Relaxed structures: InOCl on SnS

In the stack, the two sheets are strained by up to about 3% to share a cell.

The stack (Cl22In22O22S18Sn18), relaxed in r2SCAN+rVV10:
102
Lattice="12.7094 0 0 -4.6978 12.3447 0 0 0 25.9788" pbc="T T F"
Sn 6.267 0.214 7.014
Sn 9.979 1.586 7.016
Sn 0.984 2.956 7.007
Sn 4.703 4.325 7.006
Sn 8.416 5.698 7.014
Sn -0.584 7.073 7.013
Sn 3.132 8.442 7.004
Sn 6.849 9.815 7.012
Sn -2.147 11.183 7.011
S 3.806 1.156 7.411
S 7.518 2.532 7.422
S -1.476 3.904 7.419
S 2.238 5.276 7.384
S 5.952 6.645 7.405
S -3.043 8.015 7.43
S 0.671 9.39 7.413
S 4.388 10.762 7.396
S -4.609 12.129 7.417
S 1.159 2.539 9.54
S 4.876 3.902 9.541
S -0.404 6.656 9.546
S 3.308 8.029 9.535
S 7.025 9.383 9.55
S -1.964 10.759 9.547
S 1.747 12.139 9.548
S 10.155 1.161 9.552
S 8.591 5.276 9.553
Sn 12.618 0.217 9.947
Sn 3.618 1.586 9.938
Sn 2.067 5.7 9.909
Sn 5.763 7.059 9.933
Sn 0.504 9.814 9.947
Sn 4.211 11.167 9.929
Sn 7.339 2.951 9.958
Sn 11.06 4.33 9.952
Sn 9.489 8.444 9.966
Cl 0.828 1.851 13.344
Cl 9.642 2.974 13.342
Cl 5.744 4.104 13.343
Cl -2.04 6.341 13.339
Cl 2.887 8.587 13.341
Cl -1.02 9.707 13.349
Cl 7.803 10.827 13.345
Cl 4.733 0.721 13.355
Cl 1.848 5.214 13.371
Cl 6.79 7.47 13.356
Cl 3.907 11.968 13.359
In 0.31 0.169 15.155
In 9.125 1.298 15.165
In 5.232 2.415 15.159
In 1.337 3.532 15.169
In 10.156 4.658 15.153
In 6.264 5.782 15.16
In 2.371 6.908 15.165
In -1.526 8.022 15.159
In 7.294 9.15 15.162
In 3.399 10.268 15.161
In -0.494 11.391 15.163
O 11.074 0.732 15.796
O 7.177 1.856 15.801
O 3.287 2.975 15.797
O -0.609 4.097 15.799
O 8.21 5.22 15.794
O 4.317 6.343 15.797
O 0.422 7.465 15.797
O 9.241 8.586 15.801
O 5.344 9.709 15.797
O 1.453 10.829 15.798
O -2.442 11.954 15.797
O 4.718 0.73 16.549
O 0.824 1.852 16.549
O 9.64 2.978 16.546
O 5.747 4.099 16.545
O -2.039 6.34 16.544
O 6.778 7.464 16.549
O 2.884 8.586 16.548
O -1.009 9.709 16.547
O 7.808 10.832 16.548
O 3.913 11.953 16.549
O 1.855 5.22 16.554
In 6.664 0.171 17.186
In 2.771 1.292 17.185
In 11.586 2.414 17.187
In 7.693 3.538 17.185
In 3.802 4.659 17.187
In -0.092 5.78 17.186
In 8.725 6.904 17.185
In 4.831 8.025 17.188
In 0.937 9.147 17.187
In -2.955 10.27 17.187
In 5.86 11.393 17.184
Cl 11.071 0.731 18.994
Cl 7.18 1.854 18.994
Cl 3.287 2.976 18.993
Cl -0.606 4.096 18.994
Cl 8.208 5.22 18.991
Cl 4.314 6.343 18.995
Cl 0.424 7.464 18.994
Cl 9.238 8.588 18.995
Cl 5.346 9.709 18.993
Cl 1.453 10.83 18.992
Cl -2.441 11.955 18.994
